Relaxed structures from a DFT study of the gas-phase oxidative addition MoCl4 + NH3 → MoH(NH2)Cl4

They can include metastable forms and fragments. Learned potentials proposed many of the starting structures.

A free molecule (4 Cl, 3 H, 1 Mo and 1 N atoms, singlet), relaxed in ωB97X-D3(BJ):
9
pbc="F F F"
Mo 0.385 0.337 -0.127
Cl 0.532 -1.178 1.782
Cl -0.082 1.605 -1.968
Cl 0.226 2.135 1.217
Cl 1.977 -0.79 -1.246
H 1.585 0.137 0.966
N -1.226 -0.584 -0.179
H -1.515 -1.304 0.473
H -1.882 -0.357 -0.919

The reactants' complex (4 Cl, 3 H, 1 Mo and 1 N atoms, triplet), relaxed in ωB97X-D3(BJ):
9
pbc="F F F"
Mo 0.073 -0.462 -0.853
Cl 2.201 0.268 -0.737
Cl -0.516 -2.242 0.397
Cl 0.243 -1.542 -2.848
Cl -1.533 1.004 -1.447
N -0.096 0.615 1.135
H 0.117 1.603 1.03
H -1.037 0.533 1.51
H 0.549 0.223 1.814
